Relaxed surfaces of Sb3Mn3Ni4 (Imm2)

Miller indices refer to the conventional cell with roughly a = 4.2 Å, b = 12.6 Å, c = 5.9 Å. A slab's termination, or an adsorbate's site, needn't be the most stable one. Unless it was free, the lattice is the bulk crystal's, which may come from another functional.

A (110) slab with C added as an adsorbate (1 C, 6 Mn, 8 Ni and 6 Sb atoms, net moment 24 μB), relaxed in RPBE with the first 10 atoms held:
21
Lattice="6.1141 0 0 -3.057 6.6859 0 0 0 21.6693" pbc="T T F"
Sb -3.038 6.652 5.823
Mn 0.002 6.65 5.973
Ni 4.601 1.884 6.706
Sb -0.01 3.946 7.125
Mn 3.089 4.006 7.174
Ni -1.493 6.015 7.899
Ni 1.548 6.015 7.899
Mn 0.031 1.376 8.583
Sb 3.018 1.384 8.586
Ni 1.507 3.404 9.261
Mn -0.134 5.289 9.886
Sb 3.15 5.335 9.858
Ni 4.557 0.482 10.596
Mn 3.322 2.815 11.077
Sb 0.02 2.46 11.319
Ni 1.373 4.67 11.846
Ni -1.268 4.62 12.11
C 3.05 4.088 12.577
Mn 3.095 6.284 12.678
Sb 3.074 0.119 12.754
Ni 1.966 2.489 12.98

A (110) slab (6 Mn, 8 Ni and 6 Sb atoms, net moment 25.5 μB), relaxed in RPBE with the first 10 atoms held:
20
Lattice="6.1141 0 0 -3.057 6.6859 0 0 0 21.6693" pbc="T T F"
Sb -3.038 6.652 5.823
Mn 0.002 6.65 5.973
Ni 4.601 1.884 6.706
Sb -0.01 3.946 7.125
Mn 3.089 4.006 7.174
Ni -1.493 6.015 7.899
Ni 1.548 6.015 7.899
Mn 0.031 1.376 8.583
Sb 3.018 1.384 8.586
Ni 1.507 3.404 9.261
Sb 3.144 5.325 9.901
Mn -0.067 5.351 9.912
Ni 4.569 0.577 10.55
Mn 3.131 2.631 11.2
Sb -0.079 2.652 11.239
Ni -1.505 4.705 11.89
Ni 1.583 4.657 11.861
Mn 0.091 0.008 12.517
Sb 0.049 6.645 12.712
Ni 1.626 2.03 12.954

A (110) slab with O added as an adsorbate (6 Mn, 8 Ni, 1 O and 6 Sb atoms, net moment 24.3 μB), relaxed in RPBE with the first 10 atoms held:
21
Lattice="6.1141 0 0 -3.057 6.6859 0 0 0 21.6693" pbc="T T F"
Sb -3.038 6.652 5.823
Mn 0.002 6.65 5.973
Ni 4.601 1.884 6.706
Sb -0.01 3.946 7.125
Mn 3.089 4.006 7.174
Ni -1.493 6.015 7.899
Ni 1.548 6.015 7.899
Mn 0.031 1.376 8.583
Sb 3.018 1.384 8.586
Ni 1.507 3.404 9.261
Mn -0.085 5.335 9.937
Sb 3.151 5.334 9.88
Ni 4.556 0.544 10.566
Sb -0.076 2.62 11.192
Mn 3.18 2.638 11.157
Ni -1.518 4.669 11.929
Ni 1.562 4.701 11.902
Mn 0.106 0.07 12.515
Sb 0.003 6.626 12.726
O 2.941 3.62 12.777
Ni 1.644 2.057 12.92

A (110) slab with O added as an adsorbate (6 Mn, 8 Ni, 1 O and 6 Sb atoms, net moment 24.4 μB), relaxed in RPBE with the first 10 atoms held:
21
Lattice="6.1141 0 0 -3.057 6.6859 0 0 0 21.6693" pbc="T T F"
Sb -3.038 6.652 5.823
Mn 0.002 6.65 5.973
Ni 4.601 1.884 6.706
Sb -0.01 3.946 7.125
Mn 3.089 4.006 7.174
Ni -1.493 6.015 7.899
Ni 1.548 6.015 7.899
Mn 0.031 1.376 8.583
Sb 3.018 1.384 8.586
Ni 1.507 3.404 9.261
Mn -0.052 5.339 9.911
Sb 3.133 5.331 9.896
Ni 4.543 0.584 10.556
Sb -0.101 2.596 11.208
Mn 3.097 2.675 11.254
Ni -1.398 4.695 11.907
Ni 1.397 4.583 12.031
Mn 3.096 6.558 12.596
Sb 3.066 0.054 12.693
Ni 1.487 1.988 12.98
O 3.057 4.731 13.031

A (110) slab with O added as an adsorbate (6 Mn, 8 Ni, 1 O and 6 Sb atoms, net moment 24.6 μB), relaxed in RPBE with the first 10 atoms held:
21
Lattice="6.1141 0 0 -3.057 6.6859 0 0 0 21.6693" pbc="T T F"
Ni 1.609 1.982 6.179
Sb 0.05 6.626 6.444
Mn -2.971 6.659 6.637
Ni -1.49 4.677 7.291
Ni 1.567 4.658 7.311
Sb -0.039 2.617 7.938
Mn 3.088 2.625 7.935
Ni 4.564 0.597 8.613
Mn -0.072 5.343 9.261
Sb 3.134 5.343 9.261
Ni 1.502 3.432 9.91
Sb 2.988 1.382 10.466
Mn 0.044 1.382 10.622
Ni 1.485 6.031 11.247
Ni -1.53 6.027 11.32
Sb -0.066 4.005 11.934
Mn 2.907 3.984 12.322
Ni 4.575 1.958 12.454
Mn 2.473 0.813 13.223
Sb 2.936 6.634 13.328
O 3.081 2.561 13.613

A (110) slab (6 Mn, 8 Ni and 6 Sb atoms, net moment 25.5 μB), relaxed in RPBE with the first 10 atoms held:
20
Lattice="6.1141 0 0 -3.057 6.6859 0 0 0 21.6693" pbc="T T F"
Ni 1.609 1.982 6.179
Sb 0.05 6.626 6.444
Mn -2.971 6.659 6.637
Ni -1.49 4.677 7.291
Ni 1.567 4.658 7.311
Sb -0.039 2.617 7.938
Mn 3.088 2.625 7.935
Ni 4.564 0.597 8.613
Mn -0.072 5.343 9.261
Sb 3.134 5.343 9.261
Ni 1.495 3.428 9.943
Mn 0.06 1.341 10.564
Sb 2.986 1.391 10.573
Ni 1.59 5.954 11.236
Ni -1.491 5.999 11.303
Mn 3.101 3.979 12.012
Sb -0.013 3.92 12.066
Ni 4.609 1.845 12.425
Mn 0.057 6.601 13.18
Sb 3.067 6.631 13.351
